Relaxed structures from a DFT study of BN adsorbed on Co/Si-terminated CoSi(100)

They can include metastable forms and reference structures, such as a clean host or a free molecule. Learned potentials proposed many of the starting structures, and made any amorphous part.

A slab (BCo48NSi48), relaxed in rev-vdW-DF2 with the first 48 atoms held:
98
Lattice="12.4992 0 0 -3.1248 9.3744 0 0 0 22.5" pbc="T T F"
Co 0 2.219 6
Co 6.25 2.219 6
Co 3.125 5.344 6
Co 9.374 5.344 6
Co 0 8.469 6
Co 6.25 8.469 6
Si 0.983 0 6.055
Si 7.232 0 6.055
Si 4.107 3.125 6.055
Si 10.357 3.125 6.055
Si 0.983 6.25 6.055
Si 7.232 6.25 6.055
Si 4.687 0.58 6.874
Si 10.937 0.58 6.874
Co 2.468 1.562 6.929
Co 8.718 1.562 6.929
Si 1.562 3.704 6.874
Si 7.812 3.704 6.874
Co -0.657 4.687 6.929
Co 5.593 4.687 6.929
Si -1.562 6.829 6.874
Si 4.687 6.829 6.874
Co 2.468 7.812 6.929
Co 8.718 7.812 6.929
Co 4.687 2.468 8.21
Co 10.937 2.468 8.21
Co 1.562 5.593 8.21
Co 7.812 5.593 8.21
Co -1.562 8.718 8.21
Co 4.687 8.718 8.21
Si 0.58 1.562 8.264
Si 6.829 1.562 8.264
Si 3.704 4.687 8.264
Si 9.954 4.687 8.264
Si 0.58 7.812 8.264
Si 6.829 7.812 8.264
Co 5.344 0 9.139
Co 11.594 0 9.139
Si 3.125 0.983 9.084
Si 9.374 0.983 9.084
Co 2.219 3.125 9.139
Co 8.469 3.125 9.139
Si 0 4.107 9.084
Si 6.25 4.107 9.084
Co -0.906 6.25 9.139
Co 5.344 6.25 9.139
Si 3.125 7.232 9.084
Si 9.374 7.232 9.084
Co 0.014 2.208 10.429
Co 6.245 2.226 10.394
Co 3.129 5.35 10.43
Co 9.388 5.335 10.427
Co 0.011 8.465 10.423
Co 6.278 8.472 10.427
Si 4.094 3.138 10.48
Si 10.358 3.111 10.505
Si 0.977 6.251 10.509
Si 7.236 6.25 10.495
Si -2.138 9.365 10.506
Si 4.119 9.363 10.478
Si 4.685 0.562 11.307
Si 10.964 0.567 11.301
Co 2.488 1.526 11.329
Co 8.744 1.545 11.341
Si 1.564 3.69 11.307
Si 7.83 3.716 11.3
Co -0.646 4.646 11.319
Co 5.606 4.676 11.297
Si -1.549 6.81 11.306
Si 4.683 6.813 11.305
Co 2.464 7.805 11.334
Co 8.747 7.778 11.316
Si 6.784 1.658 12.571
Co 4.692 2.513 12.586
Co 10.964 2.464 12.64
Co 1.607 5.606 12.628
Co 7.849 5.593 12.622
Co -1.48 8.724 12.63
Co 4.757 8.701 12.571
Si 0.608 1.535 12.853
Si 9.957 4.617 12.855
Si 3.728 4.681 12.851
Si 0.662 7.811 12.928
Si 6.873 7.784 12.85
Co 2.213 3.06 13.413
Co -0.914 6.182 13.398
Co 5.319 6.213 13.427
Co 8.486 9.305 13.413
Co 5.541 0.016 13.493
Si 3.265 0.939 13.499
Co 8.35 3.045 13.537
Si 0.089 4.051 13.47
Si 6.28 4.11 13.486
Si 3.219 7.201 13.506
Si 9.48 7.172 13.463
Si 9.521 0.88 13.555
B 7.124 0.603 14.436
N 8.24 1.356 14.722

A slab (BCo48NSi48), relaxed in rev-vdW-DF2 with the first 48 atoms held:
98
Lattice="12.4992 0 0 -3.1248 9.3744 0 0 0 22.5" pbc="T T F"
Co 0 2.219 6
Co 6.25 2.219 6
Co 3.125 5.344 6
Co 9.374 5.344 6
Co 0 8.469 6
Co 6.25 8.469 6
Si 0.983 0 6.055
Si 7.232 0 6.055
Si 4.107 3.125 6.055
Si 10.357 3.125 6.055
Si 0.983 6.25 6.055
Si 7.232 6.25 6.055
Si 4.687 0.58 6.874
Si 10.937 0.58 6.874
Co 2.468 1.562 6.929
Co 8.718 1.562 6.929
Si 1.562 3.704 6.874
Si 7.812 3.704 6.874
Co -0.657 4.687 6.929
Co 5.593 4.687 6.929
Si -1.562 6.829 6.874
Si 4.687 6.829 6.874
Co 2.468 7.812 6.929
Co 8.718 7.812 6.929
Co 4.687 2.468 8.21
Co 10.937 2.468 8.21
Co 1.562 5.593 8.21
Co 7.812 5.593 8.21
Co -1.562 8.718 8.21
Co 4.687 8.718 8.21
Si 0.58 1.562 8.264
Si 6.829 1.562 8.264
Si 3.704 4.687 8.264
Si 9.954 4.687 8.264
Si 0.58 7.812 8.264
Si 6.829 7.812 8.264
Co 5.344 0 9.139
Co 11.594 0 9.139
Si 3.125 0.983 9.084
Si 9.374 0.983 9.084
Co 2.219 3.125 9.139
Co 8.469 3.125 9.139
Si 0 4.107 9.084
Si 6.25 4.107 9.084
Co -0.906 6.25 9.139
Co 5.344 6.25 9.139
Si 3.125 7.232 9.084
Si 9.374 7.232 9.084
Co 0.017 2.213 10.424
Co 6.266 2.215 10.428
Co 3.127 5.342 10.426
Co 9.377 5.355 10.429
Co 0.014 8.453 10.419
Co 6.258 8.47 10.419
Si 4.11 3.13 10.488
Si 10.363 3.142 10.476
Si 0.977 6.237 10.515
Si 7.228 6.261 10.498
Si -2.135 9.366 10.48
Si 4.109 9.371 10.499
Si 4.704 0.556 11.3
Si 10.941 0.582 11.29
Co 2.519 1.521 11.283
Co 8.736 1.538 11.32
Si 1.557 3.695 11.304
Si 7.812 3.699 11.3
Co -0.633 4.656 11.348
Co 5.606 4.664 11.306
Si -1.559 6.814 11.305
Si 4.691 6.818 11.303
Co 2.486 7.774 11.322
Co 8.714 7.82 11.343
Co 4.737 2.483 12.596
Co 10.945 2.488 12.595
Co 7.85 5.621 12.615
Co -1.516 8.72 12.595
Co 4.737 8.731 12.622
Co 1.606 5.593 12.656
Si 0.682 1.513 12.752
Si 9.957 4.711 12.786
Si 6.851 1.546 12.851
Si 3.745 4.671 12.863
Si 0.61 7.783 12.861
Si 6.871 7.8 12.869
Co 2.241 3.051 13.351
Co 8.449 3.076 13.405
Co -0.936 6.217 13.405
Co 5.346 6.203 13.4
Co 2.219 9.312 13.404
Co 11.606 0.021 13.468
Si 3.237 0.929 13.458
Si 9.419 0.923 13.485
Si 6.336 4.077 13.473
Si 3.225 7.182 13.48
Si 9.454 7.228 13.512
Si 0.114 4.076 13.645
B 11.52 1.626 14.494
N -0.869 2.969 14.611

A slab (BCo48NSi48), relaxed in rev-vdW-DF2 with the first 48 atoms held:
98
Lattice="12.4992 0 0 -3.1248 9.3744 0 0 0 22.5" pbc="T T F"
Co 0 2.219 6
Co 6.25 2.219 6
Co 3.125 5.344 6
Co 9.374 5.344 6
Co 0 8.469 6
Co 6.25 8.469 6
Si 0.983 0 6.055
Si 7.232 0 6.055
Si 4.107 3.125 6.055
Si 10.357 3.125 6.055
Si 0.983 6.25 6.055
Si 7.232 6.25 6.055
Si 4.687 0.58 6.874
Si 10.937 0.58 6.874
Co 2.468 1.562 6.929
Co 8.718 1.562 6.929
Si 1.562 3.704 6.874
Si 7.812 3.704 6.874
Co -0.657 4.687 6.929
Co 5.593 4.687 6.929
Si -1.562 6.829 6.874
Si 4.687 6.829 6.874
Co 2.468 7.812 6.929
Co 8.718 7.812 6.929
Co 4.687 2.468 8.21
Co 10.937 2.468 8.21
Co 1.562 5.593 8.21
Co 7.812 5.593 8.21
Co -1.562 8.718 8.21
Co 4.687 8.718 8.21
Si 0.58 1.562 8.264
Si 6.829 1.562 8.264
Si 3.704 4.687 8.264
Si 9.954 4.687 8.264
Si 0.58 7.812 8.264
Si 6.829 7.812 8.264
Co 5.344 0 9.139
Co 11.594 0 9.139
Si 3.125 0.983 9.084
Si 9.374 0.983 9.084
Co 2.219 3.125 9.139
Co 8.469 3.125 9.139
Si 0 4.107 9.084
Si 6.25 4.107 9.084
Co -0.906 6.25 9.139
Co 5.344 6.25 9.139
Si 3.125 7.232 9.084
Si 9.374 7.232 9.084
Co 0.009 2.216 10.415
Co 6.252 2.216 10.43
Co 3.142 5.341 10.422
Co 9.385 5.346 10.428
Co 0.022 8.473 10.418
Co 6.253 8.472 10.416
Si 7.232 0.004 10.496
Si 4.1 3.113 10.514
Si 10.354 3.129 10.477
Si 0.987 6.258 10.486
Si 7.233 6.257 10.499
Si -2.135 9.37 10.507
Si 4.686 0.566 11.313
Si 10.94 0.569 11.301
Co 8.727 1.538 11.316
Si 1.575 3.714 11.278
Si 7.815 3.695 11.303
Co -0.638 4.666 11.29
Co 5.607 4.654 11.315
Si -1.563 6.809 11.308
Si 4.707 6.819 11.297
Co 2.509 7.785 11.297
Co 8.727 7.797 11.326
Co 2.478 1.528 11.364
Co 4.729 2.475 12.648
Co 10.947 2.505 12.577
Co 1.62 5.634 12.601
Co 7.859 5.615 12.613
Co -1.441 8.673 12.611
Co 4.756 8.739 12.611
Si 0.557 1.649 12.771
Si 9.982 4.671 12.839
Si 0.665 7.769 12.821
Si 6.863 1.545 12.85
Si 3.751 4.685 12.874
Si 6.886 7.818 12.87
Co 2.2 3.136 13.353
Co 8.465 3.073 13.411
Co -0.921 6.183 13.412
Co 5.362 6.207 13.392
Co 2.24 9.311 13.393
Si 9.484 0.952 13.493
Si 0.092 4.091 13.451
Si 6.347 4.07 13.469
Si 3.247 7.192 13.458
Si 9.447 7.206 13.517
Co 8.519 9.365 13.461
Si 3.254 0.96 13.625
B -2.363 9.37 14.462
N 2.092 0.128 14.63

A slab (BCo48NSi48), relaxed in rev-vdW-DF2 with the first 48 atoms held:
98
Lattice="12.4992 0 0 -3.1248 9.3744 0 0 0 22.5" pbc="T T F"
Co 0 2.219 6
Co 6.25 2.219 6
Co 3.125 5.344 6
Co 9.374 5.344 6
Co 0 8.469 6
Co 6.25 8.469 6
Si 0.983 0 6.055
Si 7.232 0 6.055
Si 4.107 3.125 6.055
Si 10.357 3.125 6.055
Si 0.983 6.25 6.055
Si 7.232 6.25 6.055
Si 4.687 0.58 6.874
Si 10.937 0.58 6.874
Co 2.468 1.562 6.929
Co 8.718 1.562 6.929
Si 1.562 3.704 6.874
Si 7.812 3.704 6.874
Co -0.657 4.687 6.929
Co 5.593 4.687 6.929
Si -1.562 6.829 6.874
Si 4.687 6.829 6.874
Co 2.468 7.812 6.929
Co 8.718 7.812 6.929
Co 4.687 2.468 8.21
Co 10.937 2.468 8.21
Co 1.562 5.593 8.21
Co 7.812 5.593 8.21
Co -1.562 8.718 8.21
Co 4.687 8.718 8.21
Si 0.58 1.562 8.264
Si 6.829 1.562 8.264
Si 3.704 4.687 8.264
Si 9.954 4.687 8.264
Si 0.58 7.812 8.264
Si 6.829 7.812 8.264
Co 5.344 0 9.139
Co 11.594 0 9.139
Si 3.125 0.983 9.084
Si 9.374 0.983 9.084
Co 2.219 3.125 9.139
Co 8.469 3.125 9.139
Si 0 4.107 9.084
Si 6.25 4.107 9.084
Co -0.906 6.25 9.139
Co 5.344 6.25 9.139
Si 3.125 7.232 9.084
Si 9.374 7.232 9.084
Co 0.016 2.218 10.42
Co 6.265 2.214 10.426
Co 3.133 5.345 10.43
Co 9.393 5.335 10.432
Co 0.013 8.473 10.43
Co 6.261 8.465 10.422
Si 7.233 0.002 10.492
Si 4.112 3.127 10.494
Si 10.357 3.119 10.487
Si 7.235 6.247 10.489
Si 0.982 6.254 10.489
Si -2.138 9.373 10.487
Si 4.697 0.575 11.306
Si 10.946 0.553 11.3
Co 8.737 1.54 11.313
Co 2.476 1.556 11.332
Si 1.59 3.707 11.288
Si 7.817 3.693 11.306
Co -0.634 4.672 11.342
Co 5.617 4.661 11.306
Si -1.554 6.816 11.324
Si 4.697 6.82 11.302
Co 2.482 7.782 11.315
Co 8.737 7.779 11.307
Co 10.944 2.445 12.608
Co 4.732 2.483 12.608
Co 1.621 5.614 12.63
Co 7.862 5.621 12.608
Co -1.521 8.738 12.607
Co 4.733 8.742 12.605
Si 6.859 1.55 12.844
Si 9.962 4.69 12.807
Si 6.861 7.803 12.838
Si 0.595 7.852 12.799
Si 0.639 1.486 12.855
Si 3.776 4.669 12.88
Co 2.246 3.098 13.442
Co 8.458 3.077 13.416
Si -0.022 3.841 13.358
Co 5.349 6.205 13.405
Co 2.212 9.319 13.415
Co 8.459 9.31 13.415
Si 9.446 0.925 13.479
Si 3.22 0.958 13.514
Si 6.344 4.077 13.482
Co -0.874 6.248 13.501
Si 3.245 7.202 13.479
Si 9.473 7.198 13.482
B 1.511 4.463 14.569
N 0.345 5.186 14.573

A slab (BCo48NSi48), relaxed in rev-vdW-DF2 with the first 48 atoms held:
98
Lattice="12.4992 0 0 -3.1248 9.3744 0 0 0 22.5" pbc="T T F"
Co 0 2.219 6
Co 6.25 2.219 6
Co 3.125 5.344 6
Co 9.374 5.344 6
Co 0 8.469 6
Co 6.25 8.469 6
Si 0.983 0 6.055
Si 7.232 0 6.055
Si 4.107 3.125 6.055
Si 10.357 3.125 6.055
Si 0.983 6.25 6.055
Si 7.232 6.25 6.055
Si 4.687 0.58 6.874
Si 10.937 0.58 6.874
Co 2.468 1.562 6.929
Co 8.718 1.562 6.929
Si 1.562 3.704 6.874
Si 7.812 3.704 6.874
Co -0.657 4.687 6.929
Co 5.593 4.687 6.929
Si -1.562 6.829 6.874
Si 4.687 6.829 6.874
Co 2.468 7.812 6.929
Co 8.718 7.812 6.929
Co 4.687 2.468 8.21
Co 10.937 2.468 8.21
Co 1.562 5.593 8.21
Co 7.812 5.593 8.21
Co -1.562 8.718 8.21
Co 4.687 8.718 8.21
Si 0.58 1.562 8.264
Si 6.829 1.562 8.264
Si 3.704 4.687 8.264
Si 9.954 4.687 8.264
Si 0.58 7.812 8.264
Si 6.829 7.812 8.264
Co 5.344 0 9.139
Co 11.594 0 9.139
Si 3.125 0.983 9.084
Si 9.374 0.983 9.084
Co 2.219 3.125 9.139
Co 8.469 3.125 9.139
Si 0 4.107 9.084
Si 6.25 4.107 9.084
Co -0.906 6.25 9.139
Co 5.344 6.25 9.139
Si 3.125 7.232 9.084
Si 9.374 7.232 9.084
Co 0.01 2.211 10.426
Co 6.275 2.226 10.43
Co 3.125 5.335 10.413
Co 9.385 5.341 10.442
Co 0.016 8.461 10.418
Co 6.25 8.464 10.421
Si 7.231 0.013 10.475
Si 4.11 3.126 10.49
Si 10.359 3.126 10.499
Si 0.981 6.244 10.488
Si 7.238 6.24 10.525
Si -2.14 9.372 10.488
Si 4.691 0.569 11.297
Si 10.96 0.58 11.3
Co 2.485 1.534 11.305
Co 8.739 1.559 11.299
Si 1.572 3.683 11.298
Si 7.827 3.727 11.322
Co -0.635 4.65 11.315
Co 5.614 4.667 11.319
Si -1.54 6.817 11.289
Si 4.666 6.797 11.312
Co 2.482 7.787 11.301
Co 8.738 7.794 11.338
Co 4.728 2.477 12.598
Co 10.978 2.462 12.625
Co 1.613 5.603 12.598
Co -1.491 8.746 12.595
Co 4.689 8.749 12.586
Co 7.898 5.654 12.7
Si 6.773 7.912 12.706
Si 6.868 1.542 12.839
Si 3.733 4.673 12.824
Si 0.63 7.803 12.83
Si 0.611 1.522 12.858
Si 10.013 4.663 12.878
Co 2.217 3.067 13.402
Co 8.462 3.087 13.422
Co -0.841 6.181 13.392
Co 2.218 9.325 13.405
Si 3.225 0.945 13.473
Si 9.425 0.958 13.482
Si 0.111 4.042 13.464
Si 6.332 3.992 13.458
Co 5.327 6.187 13.469
Si 3.193 7.188 13.464
Si 9.658 7.196 13.525
Co 8.432 9.261 13.492
N 6.841 6.785 14.325
B 7.899 7.616 14.511
